Relaxed surfaces of Sr2Cd6In (Cmcm)

Miller indices refer to the conventional cell with roughly a = 10.4 Å, b = 6.0 Å, c = 14.8 Å. A slab's termination, or an adsorbate's site, needn't be the most stable one. Unless it was free, the lattice is the bulk crystal's, which may come from another functional.

A (001) slab (12 Cd, 2 In and 4 Sr atoms), relaxed in r2SCAN:
18
Lattice="5.9602 0 0 -2.9801 5.1372 0 0 0 28.3038" pbc="T T F"
Cd 1.975 1.778 7.729
Cd -1.005 3.359 7.729
Sr 4.978 0 8.118
In 2.001 0 10.286
Cd 0.515 2.578 10.398
Cd 3.496 2.559 10.398
Sr 4.977 0 12.318
Cd 2.012 1.709 12.999
Cd -0.968 3.429 12.999
Cd 3.948 1.709 15.305
Cd 0.968 3.429 15.305
Sr 0.983 0 15.986
Cd -0.515 2.578 17.905
Cd 2.465 2.559 17.905
In 3.96 0 18.018
Sr 0.982 0 20.185
Cd 3.985 1.778 20.575
Cd 1.005 3.359 20.575

A (100) slab (24 Cd, 4 In and 8 Sr atoms), relaxed in r2SCAN with the first 14 atoms held:
36
Lattice="5.9602 0 0 0 15.1752 0 0 0 23.9641" pbc="T T F"
Cd 2.493 3.794 10.263
Cd 5.473 3.794 10.274
Cd 0.487 11.381 10.274
Cd 3.467 11.381 10.263
Cd 0.995 1.136 11.127
Cd 0.995 6.452 11.127
Cd 4.965 8.723 11.127
Cd 4.965 14.039 11.127
Sr 3.991 1.789 12.837
In 1.019 3.794 12.837
Sr 3.991 5.798 12.837
Sr 1.97 9.377 12.837
In 4.941 11.381 12.837
Sr 1.97 13.386 12.837
In 4.043 3.794 7.625
In 1.917 11.381 7.625
Sr 1.086 1.824 7.749
Sr 1.086 5.764 7.749
Sr 4.874 9.412 7.749
Sr 4.874 13.351 7.749
Cd 4.027 1.12 9.363
Cd 4.027 6.468 9.363
Cd 1.933 8.708 9.363
Cd 1.933 14.055 9.363
Cd 0.87 1.219 14.91
Cd 0.87 6.368 14.91
Cd 5.09 8.807 14.91
Cd 5.09 13.956 14.91
Cd 2.379 3.794 15.543
Cd 5.351 3.794 15.524
Cd 0.609 11.381 15.524
Cd 3.581 11.381 15.543
Cd 3.788 1.229 16.056
Cd 3.788 6.358 16.056
Cd 2.172 8.817 16.056
Cd 2.172 13.946 16.056

A (201) slab (36 Cd, 6 In and 12 Sr atoms), relaxed in r2SCAN:
54
Lattice="5.9602 0 0 -2.9801 16.0211 0 0 0 29.1004" pbc="T T F"
Sr 2.111 7.236 7.781
Cd -0.903 12.412 8.041
In -0.951 9.341 8.174
Cd 0.9 14.685 8.376
Cd 2.274 1.343 8.505
Cd 5.286 1.379 8.569
Cd 0.695 4.021 8.589
Cd 3.665 3.914 8.964
Sr 2.027 11.198 8.968
Cd -0.866 6.41 9.142
Sr -2.087 14.615 10.274
Cd 0.548 8.524 10.75
Cd 1.938 5.622 10.833
Cd 3.523 8.519 10.764
In 3.864 0.495 11.037
Cd -0.978 11.189 10.972
Sr 0.918 2.274 11.633
Cd 0.909 13.356 11.686
Sr -1.035 5.662 12.516
Cd 2.007 10.66 12.511
In 2.019 7.61 13.21
Cd -2.018 12.756 13.305
Cd -0.575 15.498 13.438
Cd 2.419 15.521 13.44
Cd 3.831 2.241 13.569
Cd 1.975 4.515 13.963
Sr -0.963 9.407 13.954
Cd 1.006 1.623 15.137
Sr 0.963 12.751 15.146
Cd 5.11 3.896 15.532
Cd 3.541 6.638 15.66
Cd 0.575 6.66 15.663
Cd 2.018 9.403 15.796
In -2.019 14.548 15.891
Sr 4.015 0.476 16.584
Cd -2.007 11.498 16.59
Cd -0.909 8.803 17.414
Sr 2.062 3.863 17.467
In -0.884 5.643 18.063
Cd 0.978 10.97 18.128
Cd 1.042 0.516 18.268
Cd 2.437 13.64 18.337
Cd -0.548 13.635 18.351
Sr 2.087 7.543 18.826
Cd 0.866 15.749 19.959
Cd 5.276 2.223 20.136
Sr -2.027 10.961 20.133
Cd 2.285 2.116 20.511
Cd 3.654 4.759 20.532
Cd 0.706 4.795 20.595
Cd -0.9 7.473 20.725
In 0.951 12.818 20.927
Cd 0.903 9.747 21.06
Sr -2.111 14.922 21.319
